Relaxed structures: P63/mmc Ru(10-11) on Pm-3m YZn(100)

3 cells of Ru(10-11) on 3 of YZn(100), with [2-1-1-3] along [011]; the film is strained by +0.8% and −4.6% in the plane and +1.7% along its normal. The learned potential PET-MAD placed the film on the substrate, for up to three pairs of terminations. DFT then relaxed up to 6 Å on each side of the interface, with the rest of the substrate held and the rest of the film rigid, and the same atoms of each slab alone.

The interface (Ru36Y12Zn12), relaxed in r2SCAN+rVV10:
60
Lattice="3.5529 3.5529 0 -7.1059 3.5529 0 0 0 38.4" pbc="T T F"
Y -3.556 3.548 7.155
Y -0.003 3.548 7.155
Y -3.556 7.101 7.155
Zn -1.778 1.776 8.786
Zn 1.775 1.776 8.786
Zn -1.778 5.329 8.786
Y -0.001 0 10.628
Y -3.554 3.553 10.628
Y 0 3.553 10.628
Zn -1.776 1.776 12.385
Zn 1.777 1.777 12.385
Zn -1.776 5.329 12.385
Y 0 0 14.162
Y -3.553 3.553 14.162
Y 0 3.553 14.162
Zn -5.224 5.43 15.938
Zn -2.019 1.622 16.043
Zn -1.664 5.375 16.025
Y -0.205 3.241 17.592
Y -6.896 3.693 17.742
Y -3.541 3.796 17.871
Zn -1.446 5.283 18.825
Zn -2.265 1.51 19.001
Zn 1.922 2.27 19.092
Ru -1.734 3.413 20.64
Ru -0.505 1.022 20.673
Ru -2.992 5.733 20.674
Ru -3.925 2.063 21.023
Ru 0.772 3.261 21.035
Ru -5.15 4.346 21.032
Ru -2.071 1.651 22.722
Ru 2.656 2.838 22.724
Ru -3.265 4.016 22.704
Ru -0.743 3.92 23.049
Ru 0.45 1.546 23.055
Ru -1.925 6.268 23.051
Ru -3.628 2.27 24.803
Ru 1.105 3.458 24.795
Ru -4.821 4.638 24.804
Ru -1.105 2.171 25.14
Ru -2.295 4.534 25.134
Ru -3.477 6.902 25.142
Ru 0.736 1.726 26.872
Ru -5.186 2.911 26.872
Ru -0.448 4.095 26.872
Ru -2.661 2.809 27.202
Ru 2.076 3.993 27.202
Ru -3.846 5.178 27.202
Ru -0.809 2.376 28.98
Ru -6.731 3.561 28.98
Ru -1.994 4.745 28.98
Ru 1.712 2.261 29.274
Ru -4.21 3.445 29.274
Ru 0.528 4.629 29.274
Ru -1.148 0.685 31.003
Ru -2.332 3.054 31.003
Ru -3.516 5.422 31.003
Ru 0.198 2.917 31.268
Ru -5.724 4.101 31.268
Ru -0.986 5.285 31.268

The strained slab of P63/mmc Ru(10-11) alone (Ru36), relaxed in r2SCAN+rVV10:
36
Lattice="3.5529 3.5529 0 -7.1059 3.5529 0 0 0 24" pbc="T T F"
Ru -0.511 1.038 6.728
Ru -1.695 3.406 6.728
Ru -2.879 5.775 6.728
Ru -3.909 2.066 7.02
Ru 0.828 3.25 7.02
Ru -5.094 4.434 7.02
Ru -2.048 1.69 8.724
Ru 2.689 2.874 8.724
Ru -3.232 4.059 8.724
Ru 0.471 1.562 9.02
Ru -5.451 2.746 9.02
Ru -0.713 3.93 9.02
Ru -3.6 2.309 10.799
Ru 1.137 3.493 10.799
Ru -4.785 4.678 10.799
Ru -1.073 2.201 11.137
Ru -2.257 4.569 11.137
Ru -3.441 6.938 11.138
Ru 0.767 1.764 12.867
Ru -5.155 2.948 12.867
Ru -0.418 4.132 12.867
Ru -2.631 2.846 13.197
Ru 2.107 4.03 13.197
Ru -3.815 5.215 13.197
Ru -0.778 2.413 14.974
Ru -6.7 3.598 14.974
Ru -1.963 4.782 14.974
Ru 1.742 2.298 15.268
Ru -4.179 3.482 15.268
Ru 0.558 4.667 15.268
Ru -1.117 0.722 16.998
Ru -2.301 3.091 16.998
Ru -3.485 5.459 16.998
Ru 0.229 2.954 17.262
Ru -5.693 4.138 17.262
Ru -0.956 5.322 17.262

The interface (Ru36Y12Zn12), relaxed in r2SCAN+rVV10:
60
Lattice="3.5529 3.5529 0 -7.1059 3.5529 0 0 0 38.4" pbc="T T F"
Zn -1.776 1.773 6.658
Zn -5.328 5.325 6.658
Zn -1.776 5.325 6.658
Y -3.555 3.548 8.261
Y -0.002 3.548 8.261
Y -3.555 7.101 8.261
Zn -1.774 1.778 10.052
Zn -5.327 5.331 10.052
Zn -1.774 5.331 10.052
Y 0 0 11.816
Y -3.553 3.553 11.816
Y 0 3.553 11.816
Zn -1.776 1.776 13.593
Zn 1.777 1.777 13.593
Zn -1.776 5.329 13.593
Y 0.001 3.548 15.326
Y -3.534 3.562 15.333
Y -7.093 3.564 15.366
Zn -1.783 1.743 17.021
Zn -1.744 5.375 17.021
Zn 1.803 1.802 17.065
Y -0.007 3.5 18.88
Y -3.485 3.618 18.89
Y -7.061 3.592 19.042
Ru 1.176 2.318 21.103
Ru -4.782 3.522 21.239
Ru -0.055 4.798 21.203
Ru -1.087 1.03 21.427
Ru -2.2 3.427 21.495
Ru -3.42 5.747 21.492
Ru -0.354 2.988 23.181
Ru -6.332 4.171 23.186
Ru -1.566 5.352 23.228
Ru -2.572 1.707 23.548
Ru 2.143 2.886 23.521
Ru -3.778 4.067 23.567
Ru -0.739 1.251 25.283
Ru -1.922 3.623 25.295
Ru -3.111 5.993 25.282
Ru -4.134 2.335 25.62
Ru 0.604 3.51 25.622
Ru -5.324 4.701 25.623
Ru -2.292 1.89 27.36
Ru 2.446 3.075 27.36
Ru -3.476 4.259 27.36
Ru 0.232 1.788 27.69
Ru -5.689 2.973 27.69
Ru -0.952 4.157 27.69
Ru -3.837 2.54 29.467
Ru 0.9 3.724 29.467
Ru -5.021 4.909 29.467
Ru -1.316 2.425 29.762
Ru 3.421 3.609 29.762
Ru -2.5 4.793 29.762
Ru 0.562 2.033 31.491
Ru -5.36 3.217 31.491
Ru -0.622 4.402 31.491
Ru -2.83 3.08 31.756
Ru 1.907 4.265 31.756
Ru -4.014 5.449 31.756
